Relaxed point defects in LaCu2Al10 (Fmmm)

Each is one defect in a periodic cell, named by the atoms that it adds and removes. Nearby atoms may have rearranged, and its site needn't be the most stable one. Unless it was free, the lattice is the bulk crystal's, which may come from another functional.

One La vacancy (Al40Cu8La3), relaxed in r2SCAN:
51
Lattice="-10.3043 0 0 5.1522 -6.2343 -6.7804 -5.1522 -6.2343 6.7804" pbc="T T T"
Al -2.596 -7.555 -5.2
Al 2.594 -7.555 -5.2
Al -2.596 -4.86 -5.201
Al 2.593 -4.86 -5.201
Al -5.153 -8.279 -4.439
Al -5.153 -4.137 -4.439
Al -0.001 -8.4 -4.319
Al -0.001 -4.016 -4.32
Cu -6.469 -6.207 -3.413
Cu -3.838 -6.207 -3.413
Cu -1.278 -6.208 -3.431
Cu 1.275 -6.208 -3.431
Al -7.731 -8.36 -2.471
Al -2.576 -8.36 -2.471
Al -7.732 -4.056 -2.47
Al -2.575 -4.056 -2.47
Al -5.153 -7.568 -1.697
Al -0.001 -7.575 -1.652
Al -5.153 -4.848 -1.696
Al -0.001 -4.841 -1.652
La -5.153 -12.442 -0.015
Al -9.02 -9.329 -0.015
Al -6.443 -9.32 -0.015
Al -3.864 -9.32 -0.015
Al -1.286 -9.329 -0.015
La -7.707 -6.208 -0.015
La -2.6 -6.208 -0.015
Al -9.02 -3.087 -0.015
Al -6.443 -3.096 -0.014
Al -3.864 -3.096 -0.014
Al -1.286 -3.087 -0.015
Al -10.306 -7.575 1.622
Al -10.306 -4.842 1.622
Al -5.153 -7.568 1.667
Al -5.153 -4.848 1.667
Al -7.731 -8.36 2.441
Al -2.575 -8.36 2.441
Al -7.731 -4.057 2.442
Al -2.576 -4.057 2.442
Cu -11.582 -6.208 3.402
Cu -9.029 -6.208 3.402
Cu -6.468 -6.208 3.385
Cu -3.839 -6.208 3.385
Al -10.306 -8.4 4.29
Al -10.306 -4.016 4.29
Al -5.153 -8.28 4.41
Al -5.153 -4.138 4.41
Al -12.901 -7.556 5.171
Al -7.71 -7.556 5.171
Al -12.9 -4.861 5.172
Al -7.711 -4.861 5.172

One Cu vacancy (Al40Cu7La4), relaxed in r2SCAN:
51
Lattice="-10.3043 0 0 5.1522 -6.2343 -6.7804 -5.1522 -6.2343 6.7804" pbc="T T T"
La -0.011 -6.234 -6.772
Al -2.614 -7.584 -5.082
Al 2.573 -7.593 -5.145
Al -2.614 -4.884 -5.082
Al 2.573 -4.876 -5.145
Al -5.167 -8.392 -4.341
Al -0.007 -8.389 -4.338
Al -5.167 -4.077 -4.341
Al -0.007 -4.08 -4.338
Cu -6.43 -6.234 -3.4
Cu -1.298 -6.234 -3.38
Cu 1.288 -6.234 -3.39
Al -7.721 -8.389 -2.442
Al -2.562 -8.392 -2.439
Al -7.721 -4.08 -2.442
Al -2.562 -4.077 -2.439
Al -5.115 -7.584 -1.698
Al -5.115 -4.884 -1.698
Al 0.003 -7.593 -1.635
Al 0.003 -4.876 -1.635
Al -9.013 -9.36 -0.004
Al -6.44 -9.351 0
Al -1.288 -9.351 0
Al -3.867 -9.343 0.004
La -7.718 -6.234 -0.008
La -2.565 -6.234 0.01
Al -9.013 -3.109 -0.004
Al -6.44 -3.117 0
Al -3.867 -3.125 0.004
Al -1.288 -3.117 0
Al -10.295 -7.605 1.64
Al -5.151 -7.586 1.637
Al -10.295 -4.864 1.64
Al -5.151 -4.882 1.637
Al -2.567 -8.394 2.448
Al -2.567 -4.075 2.448
Al -7.712 -8.386 2.451
Al -7.712 -4.083 2.451
Cu -11.6 -6.234 3.37
Cu -9.016 -6.234 3.39
Cu -6.432 -6.234 3.41
Cu -3.864 -6.234 3.39
Al -10.321 -8.386 4.329
Al -5.162 -8.394 4.332
Al -10.321 -4.083 4.329
Al -5.162 -4.075 4.332
Al -12.882 -7.586 5.143
Al -7.738 -7.605 5.141
Al -12.882 -4.882 5.143
Al -7.738 -4.864 5.141
La -5.163 -6.234 6.77

One Al vacancy (Al39Cu8La4), relaxed in r2SCAN:
51
Lattice="-10.3043 0 0 5.1522 -6.2343 -6.7804 -5.1522 -6.2343 6.7804" pbc="T T T"
Al -2.626 -4.85 -5.199
Al 2.575 -4.877 -5.163
Al -2.577 -7.6 -5.128
Al 2.57 -7.613 -5.114
Al -5.15 -4.09 -4.364
Al -0.018 -4.087 -4.355
Al -5.153 -8.399 -4.304
Al -0.006 -8.391 -4.305
Cu -6.44 -6.234 -3.39
Cu -3.864 -6.232 -3.402
Cu -1.288 -6.234 -3.39
Cu 1.288 -6.236 -3.379
Al -7.727 -4.07 -2.476
Al -2.57 -4.078 -2.476
Al -7.73 -8.378 -2.417
Al -2.558 -8.382 -2.426
Al -5.146 -4.856 -1.666
Al 0.001 -4.868 -1.653
Al -5.151 -7.591 -1.618
Al 0.05 -7.618 -1.581
Al -3.864 -9.351 0
Al -1.142 -9.408 0
Al -6.586 -9.295 0
La -7.698 -6.16 0
La -2.568 -6.228 0
Al -9.016 -3.117 0
Al -6.435 -3.116 0
Al -3.864 -3.117 0
Al -1.293 -3.119 0
La -0.031 -0.075 0
La -5.16 -0.006 0
Al -10.254 -7.618 1.581
Al -5.151 -7.591 1.618
Al -10.304 -4.868 1.653
Al -5.146 -4.856 1.666
Al -7.73 -8.378 2.417
Al -2.558 -8.382 2.426
Al -7.727 -4.07 2.476
Al -2.57 -4.078 2.476
Cu -11.592 -6.234 3.39
Cu -9.016 -6.236 3.379
Cu -6.44 -6.234 3.39
Cu -3.864 -6.232 3.402
Al -10.311 -8.391 4.305
Al -5.153 -8.399 4.304
Al -10.323 -4.087 4.355
Al -5.15 -4.09 4.364
Al -12.881 -7.6 5.128
Al -7.734 -7.613 5.114
Al -12.93 -4.85 5.199
Al -7.729 -4.877 5.163
